Relaxed structures from a DFT study of Ta at the coincidence interface of Mo(110) with N-terminated TiN(111)

They can include metastable forms and reference structures, such as a clean host or a free molecule. Learned potentials proposed many of the starting structures, and made any amorphous part.

A slab (Mo82N52TaTi39), relaxed in r2SCAN with the first 40 atoms held:
174
Lattice="7.2762 2.5725 0 -1.819 12.8626 0 0 0 32.88" pbc="T T F"
Ti 1.447 0.794 12.41
Ti 2.827 3.326 12.444
Ti 5.783 3.336 12.438
Ti 1.125 11.125 12.406
Ti 4.052 11.103 12.439
Ti 2.544 13.684 12.387
Ti 5.472 13.695 12.376
Ti -0.108 3.313 12.483
Ti 4.223 5.902 12.506
Ti -0.28 8.522 12.495
Ti 5.615 8.504 12.55
Ti 1.272 5.947 12.568
Ti 2.655 8.497 12.605
N 1.364 2.379 13.618
N 4.292 2.438 13.577
N 1.12 12.862 13.637
N 5.439 15.36 13.578
N 2.763 4.922 13.72
N 5.657 4.893 13.733
N -0.326 10.363 13.742
N 4.077 12.933 13.737
N -0.099 4.889 13.768
N 4.308 7.502 13.803
N 2.532 10.395 13.789
N 5.403 10.395 13.829
N 1.118 7.726 13.937
Mo 1.327 3.854 15.044
Mo 4.039 3.883 15.068
Mo 5.771 6.43 15.09
Mo 2.882 6.502 15.072
Mo 1.113 11.383 15.127
Mo 5.624 13.909 15.115
Mo 2.06 1.147 15.241
Mo 6.667 3.719 15.226
Mo -0.511 8.806 15.199
Mo 3.935 11.397 15.161
Mo 2.918 13.994 15.183
Mo 0.17 6.25 15.302
Mo 4.79 8.903 15.285
Mo 2.164 9.014 15.379
N 1.363 2.516 6.519
N 4.303 2.508 6.507
N 5.698 5.094 6.538
N -0.303 10.194 6.533
N 1.09 12.778 6.503
N 4.032 12.771 6.515
N 5.425 15.36 6.5
N -0.176 5.085 6.577
N 2.76 5.092 6.558
N 1.231 7.635 6.587
N 4.165 7.645 6.587
N 2.636 10.193 6.555
N 5.572 10.198 6.574
Ti -0.105 1.63 7.283
Ti 2.834 1.625 7.273
Ti 1.299 4.21 7.331
Ti 4.235 4.208 7.304
Ti -0.384 11.911 7.28
Ti 2.557 11.912 7.297
Ti 5.499 11.915 7.321
Ti 3.953 14.485 7.273
Ti -0.235 6.781 7.385
Ti 2.702 6.784 7.379
Ti 5.639 6.787 7.36
Ti 1.163 9.346 7.35
Ti 4.104 9.349 7.372
N 1.432 0.797 8.807
N 2.82 3.378 8.849
N 5.766 3.375 8.823
N 1.159 11.055 8.845
N 2.554 13.647 8.806
N 5.497 13.635 8.82
N -0.118 3.372 8.877
N 1.287 5.933 8.917
N 4.218 5.938 8.901
N -0.246 8.485 8.899
N 2.691 8.492 8.92
N 5.625 8.498 8.921
N 4.093 11.053 8.873
Ti 1.372 2.464 9.945
Ti 5.439 15.339 9.949
Ti 4.321 2.474 9.951
Ti 5.705 5.049 9.968
Ti 2.76 5.055 10.002
Ti -0.303 10.201 9.984
Ti 2.642 10.196 10.017
Ti 5.59 10.205 10.049
Ti 1.105 12.769 9.954
Ti 4.034 12.773 9.965
Ti -0.167 5.067 10.06
Ti 1.248 7.635 10.095
Ti 4.177 7.643 10.089
N -0.066 1.634 11.196
N 2.874 1.641 11.173
N 4.273 4.204 11.227
N -0.345 11.935 11.176
N 2.589 11.936 11.207
N 5.526 11.935 11.243
N 3.993 14.505 11.169
N 1.329 4.203 11.272
N -0.212 6.778 11.333
N 2.728 6.773 11.337
N 5.67 6.769 11.3
N 1.194 9.359 11.294
N 4.12 9.353 11.33
Mo 2.981 2.506 17.34
Mo 5.728 2.49 17.343
Mo 0.259 2.511 17.376
Mo 2.099 5.072 17.39
Mo 4.808 5.091 17.381
Mo -0.624 12.756 17.375
Mo 2.094 12.763 17.407
Mo 4.815 12.761 17.415
Mo -0.644 5.048 17.467
Mo 1.177 7.623 17.493
Mo 3.91 7.618 17.484
Mo 0.253 10.208 17.453
Mo 2.999 10.229 17.517
Mo 5.719 10.215 17.49
Mo 2.081 1.206 19.627
Mo 1.197 3.771 19.637
Mo 3.92 3.772 19.629
Mo 6.638 3.777 19.619
Mo 2.978 14.068 19.646
Mo 0.274 6.337 19.681
Mo 3.007 6.339 19.663
Mo 5.74 6.334 19.659
Mo -0.658 8.916 19.677
Mo 2.079 8.919 19.691
Mo 4.817 8.911 19.694
Mo -1.581 11.502 19.653
Mo 1.147 11.498 19.661
Mo 3.882 11.502 19.679
Mo 0.263 2.481 21.876
Mo 2.989 2.497 21.869
Mo 5.705 2.487 21.882
Mo -0.636 5.058 21.888
Mo 2.094 5.051 21.885
Mo 4.814 5.061 21.863
Mo 1.185 7.629 21.893
Mo 3.913 7.632 21.897
Mo 0.268 10.214 21.873
Mo 3.001 10.21 21.888
Mo 5.726 10.215 21.903
Mo -0.659 12.779 21.858
Mo 2.082 12.809 21.891
Mo 4.811 12.786 21.883
Mo 1.188 3.804 24.116
Mo 3.932 3.765 24.131
Mo 6.606 3.785 24.062
Mo 0.279 6.349 24.141
Mo 3.015 6.354 24.137
Mo -0.653 8.914 24.108
Mo 4.819 8.923 24.142
Mo -1.593 11.495 24.094
Mo 1.173 11.454 24.062
Mo 3.867 11.505 24.14
Ta 2.077 1.174 24.159
Mo 5.747 6.353 24.151
Mo 2.074 8.922 24.155
Mo 3.01 14.069 24.161
Mo 4.903 5.071 26.221
Mo 2.961 10.213 26.228
Mo 5.71 10.224 26.238
Mo 0.205 10.279 26.236
Mo 4.801 12.717 26.191
Mo 0.372 2.505 26.267
Mo 3.058 2.662 26.253
Mo -0.632 5.072 26.27
Mo 2.133 5.087 26.253
Mo 1.18 7.647 26.263
Mo 3.92 7.644 26.259
Mo -1.727 12.846 26.391
Mo 0.758 12.734 26.463

A slab (Mo82N52TaTi39), relaxed in r2SCAN with the first 40 atoms held:
174
Lattice="7.2762 2.5725 0 -1.819 12.8626 0 0 0 32.88" pbc="T T F"
Ti 1.447 0.794 12.41
Ti 2.827 3.326 12.444
Ti 5.783 3.336 12.438
Ti 1.125 11.125 12.406
Ti 4.052 11.103 12.439
Ti 2.544 13.684 12.387
Ti 5.472 13.695 12.376
Ti -0.108 3.313 12.483
Ti 4.223 5.902 12.506
Ti -0.28 8.522 12.495
Ti 5.615 8.504 12.55
Ti 1.272 5.947 12.568
Ti 2.655 8.497 12.605
N 1.364 2.379 13.618
N 4.292 2.438 13.577
N 1.12 12.862 13.637
N 5.439 15.36 13.578
N 2.763 4.922 13.72
N 5.657 4.893 13.733
N -0.326 10.363 13.742
N 4.077 12.933 13.737
N -0.099 4.889 13.768
N 4.308 7.502 13.803
N 2.532 10.395 13.789
N 5.403 10.395 13.829
N 1.118 7.726 13.937
Mo 1.327 3.854 15.044
Mo 4.039 3.883 15.068
Mo 5.771 6.43 15.09
Mo 2.882 6.502 15.072
Mo 1.113 11.383 15.127
Mo 5.624 13.909 15.115
Mo 2.06 1.147 15.241
Mo 6.667 3.719 15.226
Mo -0.511 8.806 15.199
Mo 3.935 11.397 15.161
Mo 2.918 13.994 15.183
Mo 0.17 6.25 15.302
Mo 4.79 8.903 15.285
Mo 2.164 9.014 15.379
N 1.363 2.516 6.519
N 4.303 2.508 6.507
N 5.698 5.094 6.538
N -0.302 10.194 6.533
N 1.09 12.778 6.503
N 4.033 12.771 6.515
N 5.425 15.36 6.5
N -0.176 5.085 6.577
N 2.76 5.092 6.558
N 1.231 7.635 6.587
N 4.165 7.645 6.587
N 2.636 10.193 6.556
N 5.572 10.198 6.574
Ti -0.104 1.63 7.283
Ti 2.834 1.625 7.273
Ti 1.299 4.21 7.331
Ti 4.235 4.208 7.304
Ti -0.384 11.911 7.28
Ti 2.557 11.912 7.297
Ti 5.499 11.915 7.321
Ti 3.953 14.485 7.274
Ti -0.235 6.782 7.385
Ti 2.702 6.784 7.379
Ti 5.639 6.787 7.36
Ti 1.163 9.346 7.35
Ti 4.104 9.35 7.372
N 1.432 0.797 8.808
N 2.82 3.378 8.849
N 5.766 3.375 8.823
N 1.159 11.055 8.845
N 2.554 13.647 8.806
N 5.497 13.635 8.82
N -0.118 3.372 8.877
N 1.287 5.933 8.917
N 4.218 5.938 8.901
N -0.246 8.485 8.899
N 2.691 8.492 8.92
N 5.625 8.498 8.921
N 4.093 11.053 8.874
Ti 1.372 2.464 9.946
Ti 5.439 15.339 9.949
Ti 4.321 2.475 9.951
Ti 5.705 5.049 9.968
Ti 2.76 5.056 10.002
Ti -0.304 10.201 9.985
Ti 2.642 10.196 10.017
Ti 5.59 10.205 10.049
Ti 1.105 12.769 9.954
Ti 4.034 12.773 9.965
Ti -0.167 5.067 10.06
Ti 1.248 7.635 10.095
Ti 4.176 7.643 10.089
N -0.066 1.634 11.197
N 2.874 1.64 11.173
N 4.273 4.204 11.227
N -0.345 11.935 11.176
N 2.589 11.936 11.207
N 5.526 11.935 11.243
N 3.993 14.505 11.169
N 1.329 4.203 11.272
N -0.211 6.778 11.333
N 2.728 6.773 11.337
N 5.67 6.769 11.3
N 1.194 9.359 11.295
N 4.12 9.353 11.33
Mo 2.981 2.507 17.337
Mo 5.729 2.49 17.34
Mo 0.259 2.513 17.376
Mo 2.1 5.075 17.388
Mo 4.808 5.091 17.382
Mo -0.624 12.757 17.373
Mo 2.094 12.765 17.406
Mo 4.815 12.764 17.416
Mo -0.645 5.049 17.469
Mo 1.177 7.624 17.494
Mo 3.91 7.62 17.485
Mo 0.254 10.208 17.453
Mo 2.999 10.231 17.517
Mo 5.719 10.217 17.491
Mo 2.083 1.209 19.627
Mo 1.202 3.772 19.637
Mo 3.925 3.776 19.625
Mo 6.642 3.779 19.619
Mo 2.977 14.073 19.645
Mo 0.275 6.34 19.68
Mo 3.01 6.341 19.664
Mo 5.741 6.339 19.66
Mo -0.66 8.921 19.677
Mo 2.078 8.923 19.697
Mo 4.815 8.916 19.696
Mo -1.58 11.504 19.652
Mo 1.145 11.502 19.662
Mo 3.88 11.506 19.677
Mo 0.26 2.485 21.864
Mo 2.986 2.489 21.877
Mo 5.71 2.485 21.885
Mo 2.098 5.045 21.885
Mo -0.643 5.051 21.878
Mo 4.813 5.055 21.865
Mo 1.188 7.641 21.883
Mo 3.91 7.632 21.899
Mo 0.268 10.225 21.884
Mo 2.995 10.217 21.887
Mo 5.718 10.225 21.9
Mo -0.652 12.792 21.867
Mo 2.085 12.81 21.884
Mo 4.813 12.798 21.885
Mo 2.101 1.193 24.108
Mo 1.198 3.76 24.114
Mo 3.937 3.761 24.132
Mo 6.635 3.793 24.052
Mo 3.023 6.348 24.145
Ta 0.27 6.351 24.131
Mo -0.665 8.943 24.119
Mo 4.791 8.924 24.15
Mo -1.574 11.525 24.122
Mo 1.165 11.492 24.063
Mo 3.866 11.522 24.138
Mo 5.739 6.345 24.16
Mo 2.073 8.931 24.167
Mo 2.992 14.073 24.156
Mo 0.348 2.44 26.24
Mo 3.077 2.583 26.207
Mo 4.88 5.035 26.224
Mo 2.111 5.068 26.242
Mo 2.926 10.244 26.227
Mo 5.699 10.208 26.241
Mo 0.177 10.263 26.245
Mo 4.732 12.687 26.216
Mo -0.654 5.033 26.298
Mo 3.909 7.636 26.276
Mo 1.193 7.67 26.296
Mo 0.603 12.77 26.398
Mo 5.356 15.375 26.399
